Relaxed structures from a DFT study of interstitial F at the 90° Shockley partial in Si (Fd-3m)

They can include metastable forms and reference structures, such as a clean host or a free molecule. Learned potentials proposed many of the starting structures, and made any amorphous part.

The defect in the dipole's cell (FSi576, charge -1), relaxed in r2SCAN:
577
Lattice="18.8602 -18.9094 0.0129 21.0645 18.9094 -0.0214 0 0 15.3992" pbc="T T T"
Si 19.647 -16.153 0.021
Si 21.832 -15.352 0.022
Si 15.071 -13.002 0.017
Si 21.736 -12.997 0.015
Si 17.292 -12.206 0.019
Si 23.918 -12.171 0.012
Si 10.545 -9.887 0.018
Si 17.26 -9.841 0.014
Si 23.884 -9.834 0.008
Si 19.484 -9.054 0.012
Si 19.512 -6.694 0.011
Si 28.297 -6.012 0.025
Si 8.259 -5.892 0.01
Si 15.064 -5.902 0.006
Si 21.737 -5.902 0.007
Si 28.329 -3.701 0.026
Si 8.187 -3.517 0
Si 15.162 -3.534 0.005
Si 21.838 -3.544 0.008
Si 30.477 -2.855 0.041
Si 3.687 -2.761 0.021
Si 17.434 -2.758 0.005
Si 24.064 -2.745 -0.001
Si 17.725 -0.407 0.013
Si 36.721 -0.412 -0.004
Si 1.108 0.396 0.032
Si 19.961 0.396 -0.004
Si 20.251 2.746 0.006
Si 34.006 2.711 0.015
Si 7.343 2.791 0.003
Si 13.742 2.895 0.017
Si 29.306 3.397 0.002
Si 22.502 3.538 0.005
Si 36.222 3.543 0.01
Si 15.95 3.608 0.006
Si 29.35 5.798 0.002
Si 16.012 5.945 0.006
Si 22.613 5.896 0.003
Si 31.602 6.616 0.001
Si 18.224 6.711 0.001
Si 24.86 6.669 0.005
Si 24.891 9.036 0.002
Si 18.246 9.058 0.001
Si 13.843 9.845 0.018
Si 20.455 9.847 -0.003
Si 27.127 9.817 0.01
Si 13.815 12.183 0.039
Si 20.423 12.202 -0.005
Si 27.103 12.194 0
Si 16.015 12.949 -0.012
Si 22.634 12.99 -0.005
Si 22.544 15.349 -0.006
Si 18.111 16.133 -0.006
Si 3.367 -0.4 0.083
Si 7.635 0.427 0.073
Si 13.343 0.613 0.263
Si 11.133 0.618 1.258
Si 11.717 -3.431 1.807
Si 10.577 2.87 1.761
Si 16.336 -16.144 1.946
Si 18.535 -15.345 1.948
Si 18.428 -12.988 1.941
Si 25.029 -12.955 1.923
Si 13.892 -12.27 1.941
Si 20.632 -12.198 1.938
Si 13.888 -9.875 1.931
Si 20.594 -9.843 1.934
Si 27.192 -9.808 1.905
Si 9.428 -9.055 1.941
Si 16.128 -9.069 1.941
Si 29.416 -9.084 1.927
Si 22.8 -9.044 1.934
Si 29.414 -6.764 1.932
Si 16.16 -6.692 1.942
Si 22.821 -6.695 1.933
Si 9.433 -6.649 1.93
Si 18.406 -5.91 1.938
Si 25.031 -5.914 1.923
Si 11.683 -5.831 1.87
Si 25.115 -3.562 1.923
Si 18.507 -3.546 1.943
Si 33.776 -2.88 1.94
Si 20.755 -2.753 1.933
Si 27.324 -2.79 1.929
Si 14.052 -2.705 1.909
Si 33.706 -0.548 1.917
Si 20.994 -0.397 1.936
Si 27.445 -0.415 1.889
Si 23.245 0.394 1.9
Si 37.758 0.409 1.923
Si 23.599 2.738 1.928
Si 4.082 2.761 1.937
Si 16.96 2.756 1.936
Si 32.711 3.34 1.935
Si 19.186 3.545 1.934
Si 25.896 3.486 1.92
Si 6.232 3.611 1.907
Si 12.711 3.732 1.921
Si 32.717 5.766 1.926
Si 19.293 5.901 1.928
Si 25.979 5.86 1.925
Si 12.734 6.04 1.928
Si 28.247 6.608 1.945
Si 14.947 6.746 1.93
Si 21.519 6.694 1.927
Si 8.347 6.777 1.862
Si 28.265 9.011 1.931
Si 14.949 9.076 1.934
Si 21.554 9.054 1.925
Si 17.152 9.85 1.925
Si 23.78 9.841 1.925
Si 17.118 12.192 1.922
Si 23.757 12.206 1.924
Si 19.313 12.986 1.922
Si 25.981 13.002 1.925
Si 19.223 15.336 1.917
Si 21.409 16.14 1.918
Si 21.117 18.502 1.926
Si 31.587 -5.907 1.975
Si 4.839 -3.54 1.95
Si 31.545 -3.546 2.001
Si 7.061 -2.71 1.958
Si 14.521 -0.375 2.009
Si 4.493 0.414 2.005
Si 16.736 0.401 1.962
Si 30.343 2.593 1.976
Si 6.802 -0.342 2.109
F 32.147 -0.113 2.106
Si 29.675 0.295 2.119
Si 11.232 -0.344 3.464
Si 9.469 3.687 3.696
Si 26.088 -9.064 3.836
Si 12.771 -9.042 3.847
Si 26.088 -6.737 3.844
Si 12.788 -6.641 3.825
Si 28.301 -6.029 3.842
Si 28.313 -3.721 3.839
Si 10.658 -2.652 3.755
Si 26.442 0.36 3.819
Si 34.022 2.713 3.839
Si 13.682 2.783 3.827
Si 36.234 3.547 3.842
Si 22.621 5.904 3.85
Si 9.452 6.013 3.764
Si 24.87 6.681 3.845
Si 18.236 9.039 3.847
Si 24.907 9.056 3.846
Si 27.149 9.85 3.848
Si 20.417 12.19 3.848
Si 27.146 12.243 3.844
Si 22.624 12.981 3.847
Si 22.528 15.338 3.845
Si 19.657 -16.146 3.874
Si 21.84 -15.341 3.873
Si 15.079 -13.002 3.861
Si 21.738 -12.991 3.864
Si 17.299 -12.207 3.865
Si 23.929 -12.191 3.858
Si 10.544 -9.887 3.861
Si 17.265 -9.845 3.861
Si 23.89 -9.849 3.855
Si 19.487 -9.058 3.86
Si 19.514 -6.7 3.859
Si 15.048 -5.876 3.865
Si 21.736 -5.905 3.858
Si 8.322 -5.812 3.863
Si 21.834 -3.551 3.856
Si 34.834 -3.621 3.883
Si 15.12 -3.498 3.872
Si 8.312 -3.395 3.856
Si 3.663 -2.769 3.866
Si 24.057 -2.764 3.85
Si 17.41 -2.745 3.87
Si 3.351 -0.407 3.875
Si 17.695 -0.394 3.931
Si 24.236 -0.409 3.851
Si 36.777 -0.411 3.877
Si 1.123 0.405 3.858
Si 13.427 0.425 3.903
Si 19.955 0.398 3.89
Si 34.568 0.391 3.853
Si 20.258 2.748 3.86
Si 26.965 2.681 3.875
Si 7.298 2.893 3.859
Si 29.316 3.386 3.94
Si 22.508 3.541 3.851
Si 15.898 3.555 3.856
Si 29.351 5.792 3.898
Si 15.99 5.908 3.853
Si 31.603 6.615 3.852
Si 18.206 6.688 3.851
Si 11.645 6.776 3.851
Si 11.641 9.095 3.855
Si 13.849 9.849 3.854
Si 20.446 9.835 3.851
Si 13.828 12.182 3.863
Si 16.028 12.952 3.862
Si 18.135 16.132 3.852
Si 30.445 -2.843 3.975
Si 7.71 0.603 4.126
Si 29.874 -0.593 4.402
Si 9.91 0.609 5.127
Si 27.7 -0.609 5.518
Si 10.446 2.854 5.629
Si 11.707 -3.44 5.74
Si 33.466 -0.432 5.719
Si 8.358 6.754 5.713
Si 16.322 -16.15 5.799
Si 18.525 -15.35 5.8
Si 18.423 -12.993 5.794
Si 25.026 -12.941 5.797
Si 13.943 -12.211 5.785
Si 20.63 -12.203 5.791
Si 13.914 -9.836 5.772
Si 20.59 -9.848 5.787
Si 27.194 -9.822 5.757
Si 9.427 -9.059 5.786
Si 16.148 -9.05 5.784
Si 22.797 -9.055 5.78
Si 29.399 -9.055 5.786
Si 9.432 -6.656 5.785
Si 16.176 -6.684 5.78
Si 22.816 -6.709 5.782
Si 29.394 -6.732 5.789
Si 31.6 -5.987 5.812
Si 18.418 -5.907 5.784
Si 25.026 -5.937 5.773
Si 11.677 -5.839 5.764
Si 31.575 -3.665 5.839
Si 4.823 -3.557 5.783
Si 25.087 -3.601 5.777
Si 18.522 -3.548 5.783
Si 27.299 -2.89 5.756
Si 20.769 -2.752 5.784
Si 33.713 -2.798 5.774
Si 7.031 -2.713 5.773
Si 14.012 -2.698 5.821
Si 21.03 -0.401 5.803
Si 4.329 0.407 5.829
Si 23.26 0.402 5.794
Si 37.815 0.413 5.793
Si 23.586 2.75 5.783
Si 30.64 2.667 5.848
Si 4.085 2.772 5.787
Si 16.946 2.751 5.786
Si 19.181 3.539 5.782
Si 25.864 3.52 5.78
Si 32.867 3.5 5.786
Si 6.24 3.632 5.803
Si 12.657 3.587 5.754
Si 12.703 5.932 5.76
Si 19.29 5.899 5.778
Si 25.966 5.886 5.778
Si 32.787 5.873 5.773
Si 14.912 6.707 5.772
Si 21.519 6.686 5.777
Si 28.226 6.651 5.791
Si 14.932 9.049 5.775
Si 21.553 9.046 5.775
Si 28.255 9.037 5.778
Si 17.145 9.816 5.774
Si 23.78 9.829 5.774
Si 17.126 12.155 5.773
Si 23.752 12.194 5.771
Si 19.314 12.979 5.775
Si 25.973 12.987 5.769
Si 19.235 15.333 5.777
Si 21.422 16.141 5.777
Si 21.183 18.511 5.79
Si 6.535 -0.377 5.885
Si 16.574 0.408 5.856
Si 14.254 -0.335 5.952
Si 31.248 0.354 6.045
Si 9.815 -0.375 7.311
Si 26.755 0.326 7.542
Si 10.407 -2.685 7.598
Si 24.436 -0.406 7.644
Si 34.521 0.36 7.636
Si 9.464 3.679 7.588
Si 9.441 6.002 7.64
Si 19.656 -16.148 7.728
Si 21.84 -15.344 7.725
Si 15.075 -13 7.717
Si 21.745 -12.987 7.717
Si 17.295 -12.203 7.719
Si 23.928 -12.156 7.713
Si 10.547 -9.874 7.714
Si 17.263 -9.838 7.714
Si 23.901 -9.814 7.708
Si 12.783 -9.058 7.698
Si 19.487 -9.051 7.713
Si 26.107 -9.031 7.683
Si 12.811 -6.672 7.676
Si 19.517 -6.69 7.712
Si 26.127 -6.691 7.697
Si 8.259 -5.89 7.709
Si 15.066 -5.899 7.707
Si 21.745 -5.899 7.708
Si 28.34 -5.925 7.713
Si 28.383 -3.58 7.718
Si 34.815 -3.632 7.678
Si 8.186 -3.516 7.7
Si 15.163 -3.532 7.707
Si 21.849 -3.54 7.71
Si 3.689 -2.762 7.726
Si 17.435 -2.756 7.709
Si 24.084 -2.75 7.701
Si 17.73 -0.405 7.723
Si 36.739 -0.413 7.687
Si 19.97 0.397 7.716
Si 20.254 2.747 7.71
Si 27.019 2.685 7.662
Si 34.022 2.698 7.716
Si 7.342 2.79 7.704
Si 13.739 2.894 7.716
Si 29.334 3.426 7.709
Si 22.506 3.538 7.713
Si 36.232 3.544 7.71
Si 15.945 3.612 7.704
Si 29.359 5.821 7.701
Si 16.009 5.949 7.701
Si 22.614 5.897 7.706
Si 31.608 6.635 7.695
Si 11.644 6.746 7.679
Si 18.222 6.712 7.703
Si 24.861 6.668 7.709
Si 24.891 9.036 7.703
Si 11.64 9.07 7.684
Si 18.246 9.057 7.704
Si 13.849 9.825 7.706
Si 20.455 9.846 7.7
Si 27.127 9.82 7.707
Si 13.827 12.154 7.723
Si 20.425 12.2 7.701
Si 27.103 12.196 7.699
Si 16.021 12.942 7.684
Si 22.635 12.989 7.699
Si 22.547 15.347 7.702
Si 18.114 16.131 7.69
Si 30.603 -2.857 7.804
Si 3.386 -0.399 7.801
Si 1.138 0.403 7.767
Si 7.633 0.427 7.775
Si 13.338 0.613 7.964
Si 31.151 -0.605 8.244
Si 11.129 0.617 8.958
Si 33.32 -0.607 9.38
Si 11.716 -3.429 9.507
Si 10.575 2.869 9.461
Si 16.332 -16.151 9.648
Si 18.531 -15.346 9.649
Si 18.427 -12.989 9.642
Si 25.027 -12.956 9.624
Si 13.897 -12.261 9.639
Si 20.633 -12.196 9.639
Si 13.892 -9.868 9.63
Si 20.599 -9.84 9.634
Si 27.185 -9.814 9.605
Si 16.131 -9.064 9.64
Si 29.401 -9.088 9.621
Si 9.429 -9.05 9.64
Si 22.806 -9.037 9.634
Si 29.394 -6.769 9.627
Si 16.165 -6.688 9.642
Si 22.835 -6.686 9.632
Si 9.434 -6.645 9.63
Si 18.411 -5.906 9.639
Si 25.049 -5.899 9.623
Si 11.684 -5.829 9.57
Si 18.517 -3.542 9.643
Si 25.143 -3.547 9.629
Si 33.75 -2.896 9.617
Si 27.361 -2.773 9.647
Si 14.051 -2.703 9.61
Si 20.77 -2.749 9.635
Si 21.061 -0.399 9.628
Si 27.587 -0.413 9.596
Si 23.349 0.382 9.599
Si 37.724 0.399 9.635
Si 23.624 2.733 9.622
Si 4.083 2.76 9.64
Si 16.958 2.761 9.635
Si 32.732 3.377 9.625
Si 19.185 3.548 9.634
Si 25.922 3.468 9.625
Si 6.232 3.61 9.609
Si 12.709 3.731 9.62
Si 25.989 5.85 9.621
Si 32.721 5.792 9.618
Si 19.292 5.902 9.629
Si 12.733 6.039 9.626
Si 28.248 6.623 9.643
Si 14.947 6.743 9.628
Si 21.518 6.695 9.628
Si 8.343 6.773 9.562
Si 28.264 9.021 9.629
Si 14.95 9.07 9.633
Si 21.554 9.054 9.627
Si 23.78 9.84 9.626
Si 17.15 9.85 9.626
Si 17.114 12.193 9.625
Si 23.758 12.204 9.626
Si 19.308 12.987 9.624
Si 25.982 13.001 9.627
Si 19.212 15.337 9.62
Si 21.4 16.139 9.621
Si 21.096 18.5 9.636
Si 31.596 -6.029 9.683
Si 31.587 -3.714 9.724
Si 4.84 -3.542 9.653
Si 7.062 -2.711 9.66
Si 14.518 -0.374 9.709
Si 4.503 0.414 9.719
Si 16.729 0.405 9.661
Si 30.379 2.648 9.691
Si 6.809 -0.342 9.816
Si 29.809 0.341 9.868
Si 11.23 -0.343 11.164
Si 34.261 0.325 11.407
Si 9.469 3.685 11.396
Si 26.089 -9.058 11.537
Si 12.773 -9.038 11.547
Si 26.093 -6.728 11.549
Si 12.789 -6.638 11.525
Si 28.304 -6.014 11.548
Si 10.658 -2.652 11.456
Si 36.575 -0.417 11.501
Si 33.985 2.694 11.528
Si 13.681 2.784 11.527
Si 22.517 3.536 11.542
Si 36.21 3.523 11.538
Si 22.625 5.899 11.545
Si 9.45 6.009 11.463
Si 24.874 6.675 11.54
Si 11.642 6.773 11.547
Si 18.233 9.042 11.549
Si 11.636 9.092 11.55
Si 24.909 9.05 11.543
Si 27.149 9.85 11.549
Si 20.412 12.193 11.549
Si 27.147 12.242 11.546
Si 22.621 12.981 11.548
Si 22.523 15.338 11.544
Si 18.104 16.144 11.543
Si 19.651 -16.149 11.575
Si 21.836 -15.342 11.574
Si 15.065 -13.019 11.56
Si 21.737 -12.991 11.564
Si 17.288 -12.217 11.563
Si 23.928 -12.19 11.558
Si 10.546 -9.88 11.56
Si 17.262 -9.851 11.56
Si 23.891 -9.846 11.556
Si 19.486 -9.059 11.558
Si 19.521 -6.699 11.557
Si 15.05 -5.873 11.564
Si 21.745 -5.899 11.556
Si 8.323 -5.814 11.565
Si 28.339 -3.7 11.561
Si 34.807 -3.607 11.579
Si 15.122 -3.496 11.57
Si 21.854 -3.543 11.554
Si 8.313 -3.398 11.557
Si 30.495 -2.873 11.633
Si 3.659 -2.771 11.567
Si 17.413 -2.743 11.566
Si 24.082 -2.745 11.553
Si 3.341 -0.409 11.578
Si 17.706 -0.392 11.617
Si 24.361 -0.396 11.562
Si 26.628 0.311 11.613
Si 1.107 0.401 11.561
Si 13.424 0.426 11.601
Si 19.973 0.396 11.566
Si 20.264 2.747 11.552
Si 26.987 2.665 11.585
Si 7.298 2.891 11.559
Si 29.312 3.424 11.639
Si 15.896 3.559 11.556
Si 29.351 5.817 11.594
Si 15.988 5.912 11.556
Si 31.606 6.626 11.55
Si 18.204 6.691 11.552
Si 13.854 9.818 11.565
Si 20.443 9.837 11.551
Si 13.833 12.139 11.588
Si 16.012 12.96 11.558
Si 7.716 0.603 11.829
Si 29.991 -0.608 12.008
Si 9.914 0.61 12.83
Si 10.448 2.855 13.33
Si 11.708 -3.441 13.44
Si 33.411 -0.447 13.445
Si 37.696 0.39 13.43
Si 8.356 6.749 13.412
Si 16.299 -16.159 13.493
Si 18.509 -15.359 13.497
Si 18.414 -12.999 13.492
Si 25.023 -12.945 13.495
Si 13.938 -12.214 13.484
Si 20.623 -12.207 13.49
Si 13.913 -9.838 13.47
Si 20.588 -9.849 13.486
Si 27.19 -9.828 13.456
Si 9.428 -9.062 13.489
Si 16.147 -9.052 13.482
Si 22.796 -9.052 13.479
Si 29.397 -9.066 13.483
Si 9.433 -6.659 13.487
Si 16.176 -6.685 13.478
Si 22.821 -6.701 13.481
Si 29.384 -6.747 13.49
Si 31.589 -5.997 13.515
Si 18.419 -5.907 13.48
Si 25.031 -5.917 13.475
Si 11.678 -5.839 13.464
Si 31.548 -3.678 13.54
Si 4.823 -3.559 13.481
Si 25.112 -3.572 13.48
Si 18.524 -3.548 13.478
Si 27.333 -2.864 13.489
Si 20.771 -2.752 13.476
Si 33.682 -2.803 13.486
Si 7.031 -2.715 13.472
Si 14.013 -2.698 13.519
Si 27.918 -0.593 13.467
Si 21.035 -0.401 13.48
Si 4.331 0.406 13.524
Si 16.578 0.408 13.545
Si 23.262 0.401 13.459
Si 23.588 2.747 13.477
Si 30.625 2.679 13.526
Si 4.084 2.77 13.485
Si 16.948 2.751 13.483
Si 19.184 3.538 13.475
Si 25.864 3.516 13.476
Si 32.851 3.501 13.477
Si 6.239 3.63 13.502
Si 12.659 3.589 13.454
Si 12.702 5.934 13.46
Si 19.292 5.897 13.475
Si 25.966 5.881 13.475
Si 32.783 5.872 13.472
Si 14.913 6.705 13.482
Si 21.521 6.684 13.472
Si 28.224 6.651 13.495
Si 14.931 9.046 13.493
Si 21.554 9.045 13.472
Si 28.255 9.037 13.481
Si 17.141 9.823 13.474
Si 23.781 9.827 13.471
Si 17.116 12.166 13.47
Si 23.752 12.192 13.468
Si 19.304 12.988 13.472
Si 25.973 12.986 13.469
Si 19.218 15.345 13.467
Si 21.408 16.144 13.47
Si 21.106 18.506 13.459
Si 6.536 -0.378 13.583
Si 14.257 -0.335 13.647
Si 31.235 0.384 13.67
Si 9.817 -0.375 15.012
Si 10.408 -2.685 15.297
Si 29.928 -0.594 15.317
Si 26.599 0.329 15.251
Si 34.498 0.379 15.332
Si 9.466 3.68 15.288
Si 9.442 6.003 15.34
Si 12.779 -9.065 15.398
Si 26.086 -9.061 15.382
Si 12.81 -6.677 15.375
Si 26.088 -6.733 15.397
Si 34.811 -3.623 15.382
Si 24.327 -0.393 15.368
Si 26.977 2.673 15.373
Si 11.646 6.747 15.379
Si 11.641 9.07 15.384
